Relaxed structures from a DFT study of interstitial H in amorphous In-Ga-Zn oxide (In:Ga:Zn = 2:2:1)

They can include metastable forms and reference structures, such as a clean host or a free molecule. Learned potentials proposed many of the starting structures, and made any amorphous part.

A periodic cell (Ga28HIn28O98Zn14, charge +1), relaxed in r2SCAN:
169
Lattice="12.855 0 0 0 12.855 0 0 0 12.855" pbc="T T T"
O 5.416 3.78 0.237
Ga 12.491 6.483 0.16
O 10.944 7.564 0.211
O 1.123 7.508 0.259
Zn 7.801 9.649 0.267
O 9.646 4.585 0.463
Ga 0.489 3.375 0.559
O 8.283 2.296 0.667
In 7.491 4.437 0.676
O 8.185 11.615 0.782
O 3.326 9.177 1.028
O 5.833 10.033 1.061
O 11.45 2.73 1.202
O 3.788 0.795 1.319
O 1.079 10.384 1.323
In 6.017 12.011 1.423
O 12.696 0.173 1.499
O 12.808 5.107 1.458
O 10.902 10.68 1.482
Ga 1.876 0.662 1.583
In 5.277 2.225 1.645
O 3.358 5.354 1.73
Ga 1.442 8.611 1.745
O 1.551 2.537 1.891
Zn 10.889 4.636 1.99
O 7.489 6.085 2.038
O 8.46 8.953 1.973
In 10.561 8.428 2.106
Ga 12.595 11.267 2.121
Ga 11.47 1.25 2.358
Ga 4.449 9.684 2.474
O 9.806 0.471 2.629
O 6.591 0.771 2.625
O 6.883 3.498 2.649
Zn 1.554 5.636 2.566
Ga 7.162 7.81 2.639
O 12.571 8.601 2.812
In 9.168 11.272 2.758
In 8.351 1.959 2.879
Zn 4.326 6.477 2.894
O 5.367 8.107 2.893
O 10.413 6.409 2.973
O 2.177 7.455 3.095
O 4.837 11.487 3.171
O 2.008 0.064 3.313
O 9.69 3.585 3.314
Ga 2.521 2.973 3.446
O 4.302 2.597 3.482
In 8.559 5.401 3.752
O 10.095 9.714 3.869
O 3.073 9.921 3.874
O 12.366 11.54 3.922
O 12.003 1.783 4.011
O 2.308 4.692 4.182
Ga 3.137 11.781 4.239
O 7.699 11.499 4.28
O 12.546 4.887 4.377
O 7.755 7.431 4.447
In 6.114 0.021 4.524
In 5.91 3.62 4.503
O 5.167 5.711 4.528
Ga 11.354 6.237 4.579
Ga 2.328 8.434 4.645
In 12.061 9.645 4.663
In 0.448 0.387 4.874
In 11.01 3.296 5.024
O 7.317 1.744 5.086
O 1.717 2.334 5.054
Zn 9.152 8.541 5.107
O 7.435 4.766 5.434
O 11.134 7.813 5.439
O 4.274 0.012 5.495
O 10.061 5.268 5.482
Ga 0.999 4.162 5.564
O 1.863 11.901 5.691
O 3.516 7.62 5.766
O 0.946 8.906 5.769
In 3.652 5.416 5.896
Zn 3.381 1.759 6.023
In 6.504 6.716 6.128
Ga 8.198 11.466 6.06
O 4.698 3.235 6.182
O 9.479 12.784 6.29
Ga 8.499 1.53 6.522
O 9.619 2.943 6.506
O 8.805 9.825 6.494
O 12.438 3.487 6.669
O 12.41 0.425 6.823
Ga 8.79 4.696 6.839
O 1.999 4.922 6.93
O 11.75 9.895 6.95
O 6.701 12.211 6.928
Ga 11.924 8.003 7.137
In 1.146 10.613 7.05
Zn 4.726 11.784 7.108
O 5.819 8.495 7.238
O 8.254 6.546 7.29
Ga 3.971 8.589 7.274
O 5.074 5.542 7.55
O 12.712 6.482 7.579
O 3.413 10.345 7.633
O 2.424 1.804 7.715
Ga 5.631 3.759 7.715
In 0.414 2.004 7.926
Ga 9.987 9.766 7.87
In 10.723 0.103 8.048
O 7.453 3.831 7.96
Zn 11.818 4.828 8.053
Zn 1.654 6.381 8.225
O 10.473 8.056 8.318
O 8.656 1.286 8.421
O 9.911 4.936 8.579
O 3.161 7.597 8.554
Ga 9.274 6.745 8.788
O 5.349 2.356 8.874
O 0.609 10.984 8.933
In 6.774 0.444 9.047
Ga 6.448 8.661 9.021
O 10.045 11.216 9.004
O 4.791 12.45 8.969
O 8.154 9.289 9.129
In 3.533 1.295 9.297
H 1.41 12.004 9.327
O 0.107 3.779 9.359
O 12.066 1.046 9.458
In 8.503 3.284 9.647
O 6.456 6.927 9.605
In 4.441 6.388 9.656
In 3.606 10.823 9.893
O 2.073 12.631 9.901
O 5.134 9.413 10.108
O 1.726 6.215 10.161
Ga 8.655 10.671 10.172
Zn 11.727 2.678 10.451
Ga 0.212 10.091 10.486
O 4.25 4.588 10.611
O 12.121 8.583 10.592
O 7.574 12.031 10.578
O 7.257 1.9 10.669
O 9.412 6.927 10.679
Ga 0.802 4.797 10.764
O 10.055 3.29 11.037
O 2 9.71 11.017
In 5.596 3.1 11.069
O 3.91 1.737 11.245
In 0.516 0.375 11.301
O 7.473 4.679 11.338
Zn 7.358 6.639 11.284
Zn 2.027 7.744 11.341
Ga 10.538 8.303 11.383
O 12.334 11.458 11.521
Zn 10.106 5.278 11.56
O 12.075 5.432 11.568
O 3.938 7.148 11.701
O 9.535 9.921 11.672
O 0.087 2.274 11.925
O 4.107 11.33 11.919
In 7.896 0.558 12.217
O 10.028 0.729 12.165
O 1.712 4.319 12.303
O 6.907 8.161 12.303
In 4.949 8.942 12.272
Ga 3.953 0.296 12.373
In 3.639 5.159 12.579
In 10.547 11.644 12.562
O 1.986 12.774 12.716
O 5.891 0.625 12.81
Ga 9.995 2.623 12.837
Zn 2.386 10.717 12.798

A periodic cell (Ga28HIn28O98Zn14, charge +1), relaxed in HSE06:
169
Lattice="12.855 0 0 0 12.855 0 0 0 12.855" pbc="T T T"
O 5.892 0.567 0.039
Ga 12.474 6.488 0.144
O 1.095 7.528 0.238
O 10.947 7.583 0.218
O 5.401 3.763 0.282
Zn 7.781 9.62 0.317
Ga 0.451 3.375 0.539
O 9.644 4.555 0.451
O 8.293 2.277 0.719
In 7.492 4.395 0.705
O 8.178 11.604 0.849
O 3.313 9.183 0.995
O 5.811 10.044 1.025
O 11.455 2.726 1.194
O 3.752 0.856 1.303
O 1.063 10.393 1.255
O 12.783 5.122 1.441
O 12.717 0.175 1.521
O 10.911 10.711 1.471
In 6.094 11.984 1.518
Ga 1.862 0.688 1.556
In 5.298 2.193 1.67
O 3.312 5.394 1.721
Ga 1.427 8.636 1.716
O 1.52 2.56 1.881
Zn 10.871 4.646 1.988
O 8.466 8.869 1.974
O 7.491 6.025 2.072
In 10.568 8.432 2.117
Ga 12.611 11.252 2.125
Ga 11.497 1.268 2.371
Ga 4.446 9.672 2.439
O 9.839 0.503 2.645
Zn 1.51 5.664 2.566
Ga 7.162 7.752 2.647
O 6.579 0.778 2.7
O 6.901 3.471 2.692
O 5.368 8.092 2.837
O 12.559 8.714 2.815
In 9.227 11.328 2.756
Zn 4.285 6.5 2.893
In 8.364 1.949 2.98
O 10.419 6.425 3
O 2.113 7.489 3.092
O 4.88 11.436 3.179
O 2.053 0.054 3.268
O 9.714 3.596 3.331
O 4.295 2.685 3.444
Ga 2.52 3.024 3.405
In 8.575 5.385 3.783
O 3.061 9.928 3.826
O 10.085 9.736 3.851
O 12.395 11.563 3.918
O 12.026 1.788 4.03
O 2.299 4.728 4.172
Ga 3.224 11.798 4.181
O 7.803 11.528 4.277
O 12.537 4.908 4.395
In 5.857 3.725 4.459
O 5.134 5.763 4.548
O 7.741 7.396 4.455
In 6.237 0.047 4.635
Ga 11.339 6.246 4.615
Ga 2.267 8.492 4.624
In 12.01 9.711 4.699
In 0.547 0.398 4.797
O 1.759 2.357 5.019
In 11.018 3.296 5.036
O 7.595 1.625 5.098
Zn 9.137 8.547 5.058
O 11.129 7.84 5.439
O 4.334 0.051 5.457
Ga 1.01 4.168 5.54
O 7.422 4.752 5.452
O 10.05 5.261 5.499
O 1.979 11.913 5.637
O 3.429 7.663 5.764
O 0.911 9.005 5.789
In 3.626 5.484 5.909
Zn 3.41 1.777 6.007
Ga 8.274 11.447 6.063
O 4.78 3.207 6.167
In 6.539 6.699 6.17
O 9.67 2.935 6.549
O 8.642 9.731 6.48
O 9.631 12.617 6.54
Ga 8.709 1.404 6.605
O 12.469 3.487 6.652
O 12.632 0.381 6.753
O 6.707 12.158 6.816
Ga 8.795 4.659 6.862
O 1.98 4.955 6.912
O 11.538 9.98 6.917
In 1.349 10.648 7.026
Zn 4.767 11.797 7.064
Ga 11.844 8.098 7.159
O 5.801 8.468 7.25
O 8.279 6.546 7.308
Ga 3.968 8.563 7.274
O 5.051 5.553 7.524
O 12.675 6.574 7.563
O 3.438 10.341 7.646
O 2.434 1.818 7.712
Ga 5.665 3.783 7.701
In 0.417 2.021 7.901
Ga 9.684 9.638 7.945
Zn 11.849 4.856 8.021
In 11.359 12.23 7.975
O 7.442 4.01 8.065
Zn 1.605 6.41 8.217
O 8.367 1.403 8.412
O 10.426 8.033 8.356
O 3.151 7.585 8.549
O 9.958 4.907 8.578
Ga 9.308 6.652 8.806
O 0.368 11.045 8.762
O 5.333 2.445 8.918
O 4.789 12.485 8.926
Ga 6.409 8.641 9.034
In 6.714 0.473 9.125
O 10.049 11.071 9.069
O 8.084 9.348 9.159
H 1.444 12.172 9.237
In 3.555 1.351 9.28
O 12.209 0.938 9.413
O 0.061 3.756 9.351
O 6.396 6.924 9.627
In 8.45 3.205 9.653
In 4.398 6.38 9.674
O 2.106 12.59 9.85
In 3.647 10.854 9.895
O 1.678 6.205 10.146
O 5.122 9.425 10.115
Ga 8.637 10.698 10.244
Zn 11.677 2.562 10.377
Ga 0.17 10.134 10.398
O 12.093 8.626 10.585
O 7.55 12.048 10.623
O 4.222 4.611 10.663
Ga 0.755 4.781 10.749
O 9.4 6.908 10.689
O 7.201 1.898 10.761
O 1.953 9.749 10.886
O 10.03 3.227 11.015
In 5.58 3.143 11.11
O 3.949 1.697 11.227
In 0.542 0.399 11.278
Zn 7.34 6.623 11.287
Zn 1.977 7.767 11.302
O 7.444 4.673 11.395
Ga 10.526 8.296 11.389
Zn 10.093 5.223 11.537
O 12.331 11.495 11.453
O 12.05 5.447 11.554
O 3.882 7.165 11.691
O 9.52 9.917 11.712
O 0.047 2.278 11.895
O 4.077 11.343 11.895
O 10.003 0.696 12.194
In 7.882 0.555 12.274
O 1.674 4.317 12.287
O 6.885 8.159 12.29
In 4.94 8.92 12.271
Ga 3.983 0.293 12.399
In 10.585 11.635 12.543
In 3.587 5.174 12.592
Zn 2.364 10.725 12.74
O 1.984 12.796 12.684
Ga 9.986 2.604 12.846

A periodic cell (Ga28HIn28O98Zn14, charge -1), relaxed in r2SCAN:
169
Lattice="12.855 0 0 0 12.855 0 0 0 12.855" pbc="T T T"
Ga 10.031 2.619 0.038
Ga 12.448 6.503 0.195
O 5.392 3.755 0.28
O 1.118 7.476 0.315
Zn 7.822 9.72 0.297
O 10.86 7.506 0.354
Ga 0.45 3.353 0.579
O 9.687 4.578 0.569
O 8.315 2.277 0.709
In 7.52 4.468 0.825
O 8.075 11.629 0.85
O 3.3 9.172 1.008
O 5.764 10.014 1.058
O 1.058 10.429 1.145
O 3.756 0.706 1.294
O 11.457 2.706 1.305
O 10.881 10.719 1.372
O 12.686 0.06 1.477
Ga 1.809 0.589 1.498
O 12.814 5.1 1.489
In 6.01 11.985 1.468
In 5.242 2.18 1.626
O 3.379 5.438 1.732
Ga 1.481 8.689 1.702
O 1.549 2.488 1.874
O 8.461 8.928 1.971
Zn 10.927 4.646 2.099
O 7.51 6.105 2.174
In 10.572 8.442 2.211
Ga 12.577 11.081 2.192
Ga 11.523 1.174 2.402
Ga 4.418 9.649 2.464
O 6.543 0.786 2.627
Zn 1.576 5.651 2.57
O 9.82 0.495 2.669
O 6.891 3.499 2.675
Ga 7.195 7.84 2.745
In 9.213 11.305 2.673
O 12.559 9.043 2.816
In 8.347 1.952 2.897
Zn 4.442 6.418 2.911
O 5.381 8.107 2.944
O 1.951 7.495 3.111
O 10.511 6.46 3.163
O 4.807 11.439 3.189
O 1.978 0.05 3.268
Ga 2.503 2.922 3.44
O 9.692 3.598 3.402
O 4.297 2.618 3.457
O 2.983 9.898 3.807
In 8.623 5.417 3.864
O 10.052 9.74 3.892
O 12.264 11.664 3.923
O 12.019 1.769 4.069
O 7.683 11.455 4.091
O 2.306 4.656 4.18
Ga 3.105 11.768 4.198
In 5.922 3.591 4.519
O 12.542 4.897 4.508
O 7.806 7.421 4.527
In 6.075 12.822 4.505
O 5.2 5.671 4.554
Ga 2.174 8.471 4.65
Ga 11.415 6.29 4.838
In 11.952 9.839 4.839
In 0.484 0.384 4.921
O 7.29 1.749 4.985
O 1.751 2.304 5.076
In 11.015 3.274 5.106
Zn 9.265 8.473 5.193
O 4.195 0.052 5.426
O 7.458 4.737 5.542
Ga 1.031 4.113 5.605
O 10.088 5.236 5.596
O 11.181 7.903 5.622
O 3.424 7.598 5.688
O 1.847 11.826 5.65
O 0.858 9.02 5.823
In 3.671 5.418 5.916
Ga 8.146 11.339 5.869
Zn 3.398 1.751 6.077
O 9.428 12.693 6.114
O 4.785 3.171 6.248
In 6.601 6.677 6.209
Ga 8.42 1.417 6.395
O 8.616 9.723 6.5
O 6.583 12.083 6.545
O 9.563 2.837 6.552
O 12.494 3.405 6.721
O 11.442 10.199 6.906
O 12.577 0.265 6.978
Ga 8.843 4.686 6.955
O 2.039 4.884 6.97
Zn 4.719 11.816 7.029
O 5.866 8.429 7.206
Ga 4.022 8.517 7.175
In 1.324 10.673 7.211
O 8.362 6.569 7.384
Ga 12.162 8.325 7.41
O 5.164 5.523 7.522
O 12.72 6.568 7.518
O 3.558 10.278 7.486
O 2.377 1.553 7.747
Ga 5.817 3.781 7.716
In 10.713 12.746 7.799
Ga 9.8 9.741 7.893
Zn 11.958 4.87 8.04
In 0.303 1.962 8.135
O 8.246 1.045 8.196
O 7.605 3.858 8.159
Zn 1.626 6.451 8.226
O 3.235 7.517 8.466
O 10.575 8.17 8.475
H 2.081 12.67 8.49
O 10.077 4.927 8.569
O 0.493 9.35 8.563
Ga 9.487 6.72 8.825
O 4.681 12.592 8.904
O 10.98 1.659 8.97
O 5.406 2.493 8.965
Ga 6.475 8.623 8.995
O 9.948 11.241 9.004
O 1.875 11.85 8.988
O 8.144 9.331 9.156
In 6.595 0.509 9.284
In 9.024 2.729 9.303
In 3.543 1.656 9.366
O 0.106 3.806 9.432
O 6.435 6.912 9.625
In 4.431 6.385 9.692
In 3.642 10.795 9.743
O 5.134 9.401 10.025
O 1.746 6.234 10.179
Ga 8.639 10.705 10.244
Ga 0.263 9.907 10.323
Zn 11.739 2.614 10.534
O 4.3 4.566 10.627
O 7.455 1.929 10.685
O 9.443 6.926 10.726
O 7.484 12.004 10.671
Ga 0.78 4.844 10.814
In 0.859 0.55 10.895
O 2.046 9.687 10.93
O 12.511 11.566 11.006
In 5.902 3.301 11.088
O 10.03 3.3 11.104
O 12.195 8.558 11.061
O 4.113 1.768 11.274
Zn 7.372 6.737 11.305
Zn 2.025 7.738 11.409
Ga 10.496 8.314 11.525
O 7.401 4.86 11.63
Zn 10.028 5.226 11.601
O 12.048 5.444 11.614
O 3.96 7.156 11.725
O 9.622 10.01 11.692
O 4.1 11.329 11.785
O 0.006 2.2 12.011
O 6.961 8.374 12.138
O 10.083 0.682 12.219
In 4.952 9.003 12.209
Ga 4.025 0.282 12.341
In 7.964 0.516 12.293
O 1.714 4.282 12.316
In 10.989 11.698 12.405
O 2.012 12.812 12.538
In 3.66 5.107 12.592
Zn 2.358 10.749 12.648
O 5.92 0.587 12.825

A periodic cell (Ga28HIn28O98Zn14, charge -1), relaxed in HSE06:
169
Lattice="12.855 0 0 0 12.855 0 0 0 12.855" pbc="T T T"
Ga 10.026 2.612 0.041
Ga 12.448 6.504 0.201
O 5.375 3.731 0.292
O 1.101 7.495 0.312
O 10.869 7.518 0.348
Zn 7.794 9.706 0.323
Ga 0.449 3.36 0.581
O 9.676 4.57 0.572
O 8.315 2.27 0.719
In 7.517 4.451 0.84
O 8.072 11.623 0.863
O 3.306 9.174 1.006
O 5.753 10.028 1.035
O 1.088 10.452 1.184
O 3.741 0.728 1.286
O 11.448 2.704 1.307
O 10.883 10.751 1.355
O 12.698 0.078 1.511
Ga 1.799 0.597 1.51
O 12.814 5.103 1.486
In 6.017 11.985 1.47
In 5.233 2.171 1.641
O 3.393 5.475 1.718
Ga 1.483 8.7 1.694
O 1.544 2.497 1.877
O 8.467 8.883 1.964
Zn 10.918 4.635 2.1
O 7.5 6.069 2.204
In 10.568 8.431 2.209
Ga 12.57 11.09 2.189
Ga 11.522 1.186 2.415
Ga 4.428 9.649 2.455
O 6.537 0.784 2.627
Zn 1.596 5.668 2.563
O 9.821 0.507 2.682
O 6.885 3.48 2.68
In 9.233 11.325 2.665
Ga 7.21 7.812 2.759
O 12.533 9.053 2.792
In 8.341 1.948 2.904
Zn 4.493 6.4 2.906
O 5.402 8.107 2.922
O 1.918 7.52 3.11
O 10.502 6.45 3.16
O 4.817 11.44 3.172
O 1.988 0.06 3.28
Ga 2.498 2.922 3.442
O 9.688 3.588 3.416
O 4.292 2.636 3.455
O 3.021 9.901 3.823
In 8.627 5.399 3.882
O 10.055 9.745 3.868
O 12.279 11.648 3.931
O 12.015 1.76 4.087
O 7.711 11.47 4.076
O 2.295 4.654 4.17
Ga 3.109 11.771 4.198
In 5.924 3.583 4.523
O 12.528 4.878 4.526
O 7.811 7.403 4.54
In 6.083 12.808 4.496
O 5.2 5.65 4.561
Ga 2.191 8.477 4.643
Ga 11.405 6.275 4.829
In 11.956 9.822 4.823
In 0.479 0.372 4.926
O 7.292 1.735 4.977
O 1.756 2.305 5.076
In 11.02 3.265 5.119
Zn 9.273 8.481 5.176
O 4.206 0.038 5.416
O 7.459 4.726 5.547
Ga 1.035 4.104 5.602
O 10.084 5.227 5.596
O 11.19 7.891 5.596
O 3.425 7.594 5.686
O 1.848 11.832 5.658
O 0.872 9.031 5.802
In 3.678 5.423 5.915
Ga 8.157 11.341 5.852
Zn 3.402 1.742 6.068
O 9.42 12.699 6.142
In 6.619 6.658 6.228
O 4.813 3.146 6.251
Ga 8.409 1.418 6.396
O 9.56 2.83 6.54
O 8.618 9.727 6.483
O 6.585 12.062 6.502
O 12.508 3.396 6.731
O 2.046 4.893 6.948
O 11.431 10.161 6.878
O 12.553 0.305 6.973
Ga 8.852 4.673 6.965
Zn 4.739 11.805 7.024
O 5.876 8.408 7.212
Ga 4.041 8.495 7.172
In 1.386 10.638 7.198
O 8.36 6.545 7.402
Ga 12.152 8.336 7.407
O 5.178 5.51 7.501
O 12.721 6.588 7.529
O 3.585 10.257 7.484
Ga 5.831 3.777 7.713
O 2.389 1.56 7.755
In 10.711 12.773 7.805
Ga 9.8 9.746 7.871
Zn 11.971 4.872 8.03
In 0.32 1.957 8.148
O 8.196 1.062 8.193
O 7.617 3.851 8.168
Zn 1.628 6.445 8.226
O 3.255 7.491 8.456
O 10.559 8.174 8.463
O 0.484 9.376 8.546
H 2.08 12.663 8.495
O 10.093 4.932 8.563
Ga 9.504 6.711 8.821
O 4.706 12.592 8.898
O 10.939 1.665 8.979
O 5.409 2.514 8.982
Ga 6.466 8.628 9.005
O 9.947 11.248 8.974
O 1.903 11.828 8.965
O 8.123 9.358 9.142
In 6.591 0.521 9.32
In 3.57 1.641 9.345
In 9.003 2.71 9.318
O 0.116 3.814 9.434
O 6.414 6.923 9.635
In 4.424 6.391 9.716
In 3.648 10.806 9.753
O 5.124 9.41 10.036
O 1.743 6.234 10.181
Ga 8.647 10.716 10.223
Ga 0.26 9.924 10.308
Zn 11.726 2.651 10.518
O 7.437 1.934 10.706
O 4.309 4.583 10.651
O 9.447 6.923 10.722
O 7.511 12.023 10.671
Ga 0.785 4.847 10.819
In 0.834 0.574 10.911
O 2.036 9.697 10.924
O 12.184 8.579 11.034
O 12.503 11.572 11.017
In 5.889 3.306 11.107
O 10.008 3.297 11.109
O 4.103 1.754 11.25
Zn 7.372 6.735 11.301
Zn 2.014 7.745 11.408
Ga 10.498 8.316 11.516
Zn 10.04 5.225 11.612
O 12.054 5.45 11.618
O 7.363 4.863 11.668
O 3.948 7.159 11.73
O 9.624 10.014 11.667
O 4.075 11.353 11.774
O 12.842 2.23 12.007
O 6.943 8.367 12.143
O 10.063 0.668 12.232
In 4.946 8.988 12.213
Ga 4.008 0.294 12.345
In 7.953 0.516 12.309
O 1.716 4.291 12.322
In 10.96 11.686 12.378
O 1.993 12.834 12.542
In 3.658 5.104 12.598
Zn 2.34 10.765 12.638
O 5.912 0.571 12.831

A periodic cell (Ga28HIn28O98Zn14, charge -1), relaxed in r2SCAN:
169
Lattice="12.855 0 0 0 12.855 0 0 0 12.855" pbc="T T T"
Ga 12.429 6.437 0.146
O 5.466 3.671 0.27
O 1.101 7.411 0.307
O 10.868 7.487 0.347
Zn 7.768 9.665 0.29
Ga 0.447 3.222 0.479
O 9.709 4.493 0.523
O 8.324 2.226 0.707
In 7.529 4.377 0.7
O 8.037 11.608 0.842
O 3.278 9.093 1.04
O 5.743 10.001 1.035
O 1.002 10.334 1.116
O 11.518 2.613 1.167
O 3.733 0.707 1.274
O 12.774 5.051 1.446
O 10.841 10.692 1.401
O 12.696 0.024 1.487
Ga 1.796 0.541 1.485
In 5.955 11.978 1.459
In 5.263 2.154 1.67
O 3.258 5.398 1.741
Ga 1.456 8.621 1.713
O 1.54 2.439 1.831
Zn 10.938 4.638 2.038
O 7.564 6.07 2.048
O 8.449 8.951 1.973
In 10.562 8.466 2.199
Ga 12.563 11.04 2.179
Ga 11.527 1.15 2.384
Ga 4.407 9.617 2.466
O 9.82 0.485 2.649
O 6.567 0.752 2.641
Zn 1.435 5.647 2.61
Ga 7.182 7.789 2.639
O 6.917 3.475 2.675
In 9.151 11.305 2.689
Zn 4.376 6.419 2.82
In 8.37 1.956 2.926
O 5.375 8.066 2.869
O 12.528 9.057 2.859
O 10.509 6.509 3.137
O 2.048 0.004 3.238
O 1.878 7.484 3.173
O 4.853 11.392 3.213
O 9.743 3.622 3.326
Ga 2.52 2.923 3.374
O 4.306 2.576 3.482
In 8.649 5.448 3.786
O 2.965 9.888 3.794
O 10.032 9.789 3.898
O 12.277 11.698 3.893
O 12.021 1.798 4.031
O 2.293 4.636 4.112
O 7.744 11.559 4.236
Ga 3.191 11.745 4.198
O 5.176 5.656 4.378
O 7.801 7.47 4.442
In 5.965 3.648 4.535
O 12.561 5.007 4.451
In 6.164 0.058 4.585
Ga 2.078 8.538 4.695
In 0.568 0.396 4.794
Ga 11.402 6.381 4.819
In 11.921 9.923 4.864
O 1.755 2.3 5.013
In 11.016 3.352 5.038
O 7.421 1.762 5.065
Zn 9.224 8.538 5.175
O 7.504 4.823 5.44
O 4.3 0.018 5.488
Ga 1.036 4.164 5.521
O 10.106 5.311 5.569
O 11.178 7.993 5.638
O 1.94 11.843 5.611
O 3.347 7.679 5.711
In 3.68 5.504 5.793
O 0.789 9.13 5.911
Zn 3.454 1.803 5.983
Ga 8.248 11.464 6.001
In 6.627 6.811 6.126
O 4.763 3.247 6.196
O 9.521 12.792 6.343
O 9.614 2.992 6.532
O 8.564 9.762 6.511
Ga 8.539 1.54 6.58
O 12.483 3.457 6.638
O 2.026 4.976 6.845
O 6.725 12.224 6.788
O 12.793 0.17 6.859
Ga 8.777 4.743 6.918
O 11.31 10.41 6.896
Zn 4.846 11.673 7.05
O 5.206 5.792 7.217
Ga 3.952 8.523 7.234
O 5.804 8.602 7.211
O 8.387 6.679 7.318
Ga 12.263 8.406 7.364
In 1.368 11.077 7.37
O 12.708 6.616 7.571
O 3.467 10.315 7.586
O 2.446 1.857 7.673
Ga 5.47 3.875 7.84
In 11.033 12.439 7.806
In 0.434 2.003 7.901
Ga 9.741 9.724 7.904
Zn 11.881 4.9 8.006
O 7.342 4.049 8.081
Zn 1.643 6.391 8.192
O 8.435 1.424 8.42
O 10.644 8.226 8.425
O 3.194 7.531 8.549
O 0.425 9.638 8.53
O 9.983 4.978 8.571
H 4.151 4.347 8.675
Ga 9.507 6.805 8.768
O 5.387 2.185 8.887
O 4.876 12.298 8.931
Ga 6.408 8.589 8.995
O 9.893 11.207 9.044
In 6.755 0.451 9.101
In 3.56 1.077 9.134
O 8.119 9.242 9.183
O 12.097 0.912 9.309
O 0.025 3.715 9.339
O 2.022 12.25 9.375
In 4.382 6.212 9.628
O 6.358 6.865 9.604
In 8.393 3.293 9.694
In 3.605 10.721 9.821
O 1.726 6.111 10.144
O 5.151 9.378 10.106
Ga 8.593 10.64 10.255
Zn 11.669 2.481 10.405
Ga 0.231 9.793 10.36
O 7.504 12.001 10.641
Ga 0.714 4.738 10.745
O 9.445 6.948 10.668
O 7.234 1.912 10.805
In 0.699 0.238 10.928
O 4.329 4.559 10.862
O 2.009 9.6 10.942
O 10.04 3.177 11.023
O 12.192 8.373 10.965
O 3.748 1.546 11.127
In 5.426 2.867 11.121
O 12.397 11.359 11.112
Zn 7.391 6.675 11.222
O 7.737 4.778 11.421
Zn 1.99 7.641 11.362
Ga 10.496 8.26 11.516
Zn 9.981 5.189 11.556
O 11.999 5.37 11.567
O 3.898 7.122 11.695
O 9.568 9.93 11.712
O 0.116 2.062 11.807
O 4.074 11.234 11.862
O 10.039 0.631 12.184
In 4.94 8.899 12.226
Ga 3.93 0.185 12.345
In 7.903 0.492 12.281
O 1.639 4.232 12.276
O 6.928 8.191 12.26
In 10.824 11.62 12.427
In 3.556 5.158 12.638
O 1.953 12.692 12.564
Zn 2.353 10.633 12.684
O 5.839 0.579 12.792
Ga 10.026 2.554 12.847
